Relaxed crystal structures

MgGeAs2 (I-42d), relaxed in rev-vdW-DF2:
{"group": "I-42d", "cell": {"a": 5.995, "c": 11.177}, "sites": [["Mg", "4a", 0, 0, 0], ["Ge", "4b", 0, 0, 0.5], ["As", "8d", 0.2729, 0.25, 0.125]]}

LiAlGe2As4 (I-4), relaxed in r2SCAN+rVV10:
{"group": "I-4", "cell": {"a": 5.678, "c": 11.15}, "sites": [["Li", "2a", 0, 0, 0], ["Al", "2c", 0, 0.5, 0.25], ["Ge", "2b", 0, 0, 0.5], ["Ge", "2d", 0, 0.5, 0.75], ["As", "8g", 0.2522, 0.2475, 0.1224]]}

MgGeAs2 (Pna21), relaxed in r2SCAN+rVV10:
{"group": "Pna2_1", "cell": {"a": 6.991, "b": 8.355, "c": 6.71}, "sites": [["Mg", "4a", 0.0911, 0.6213, 0], ["Ge", "4a", 0.0725, 0.1269, 0.0025], ["As", "4a", 0.0615, 0.1154, 0.3659], ["As", "4a", 0.097, 0.636, 0.3892]]}

MgZnGe2As3P (P1), relaxed in r2SCAN+rVV10:
{"group": "P1", "cell": {"a": 5.745, "b": 5.708, "c": 6.841, "alpha": 114.46, "beta": 114.81, "gamma": 89.73}, "sites": [["Mg", "1a", 0.004, 0.004, 0.002], ["Zn", "1a", 0.2456, 0.727, 0.4841], ["Ge", "1a", 0.488, 0.4868, 0.9951], ["Ge", "1a", 0.736, 0.2439, 0.4903], ["As", "1a", 0.1195, 0.6016, 0.7352], ["As", "1a", 0.603, 0.1206, 0.7345], ["As", "1a", 0.8551, 0.8589, 0.248], ["P", "1a", 0.3903, 0.3787, 0.2504]]}

MgCdGe2As2P2 (C2), relaxed in r2SCAN+rVV10:
{"group": "C2", "cell": {"a": 8.278, "b": 10.916, "c": 5.793, "beta": 134.64}, "sites": [["Mg", "2a", 0, 0.006, 0], ["Cd", "2b", 0, 0.2377, 0.5], ["Ge", "2a", 0, 0.4987, 0], ["Ge", "2b", 0, 0.7434, 0.5], ["P", "4c", 0.2856, 0.1192, 0.0381], ["As", "4c", 0.2461, 0.8728, 0.518]]}

CdZnGe2As2P2 (C2), relaxed in r2SCAN+rVV10:
{"group": "C2", "cell": {"a": 8.011, "b": 11.023, "c": 5.648, "beta": 134.55}, "sites": [["Zn", "2a", 0, 0.006, 0], ["Cd", "2b", 0, 0.238, 0.5], ["Ge", "2a", 0, 0.4995, 0], ["Ge", "2b", 0, 0.7444, 0.5], ["P", "4c", 0.2724, 0.1174, 0.0347], ["As", "4c", 0.2385, 0.8776, 0.4983]]}

MgGeAs2 (P3m1), relaxed in r2SCAN+rVV10:
{"group": "P3m1", "cell": {"a": 4.04, "c": 6.632}, "sites": [["Mg", "1a", 0, 0, 0], ["As", "1b", "1/3", "2/3", 0.3474], ["Ge", "1c", "2/3", "1/3", 0.5145], ["As", "1c", "2/3", "1/3", 0.8654]]}

MgGeAs2 (P41212), relaxed in r2SCAN+rVV10:
{"group": "P4_12_12", "cell": {"a": 6.943, "c": 8.483}, "sites": [["Mg", "4a", 0.8213, 0.8213, 0], ["Ge", "4a", 0.1791, 0.1791, 0], ["As", "8b", 0.3259, 0.3024, 0.7636]]}

MgGeAs2 (P212121), relaxed in r2SCAN+rVV10:
{"group": "P2_12_12_1", "cell": {"a": 6.957, "b": 6.926, "c": 8.484}, "sites": [["Mg", "4a", 0.0682, 0.8245, 0.1249], ["Ge", "4a", 0.4317, 0.1766, 0.1248], ["As", "4a", 0.5796, 0.2985, 0.8885], ["As", "4a", 0.5562, 0.3223, 0.3612]]}
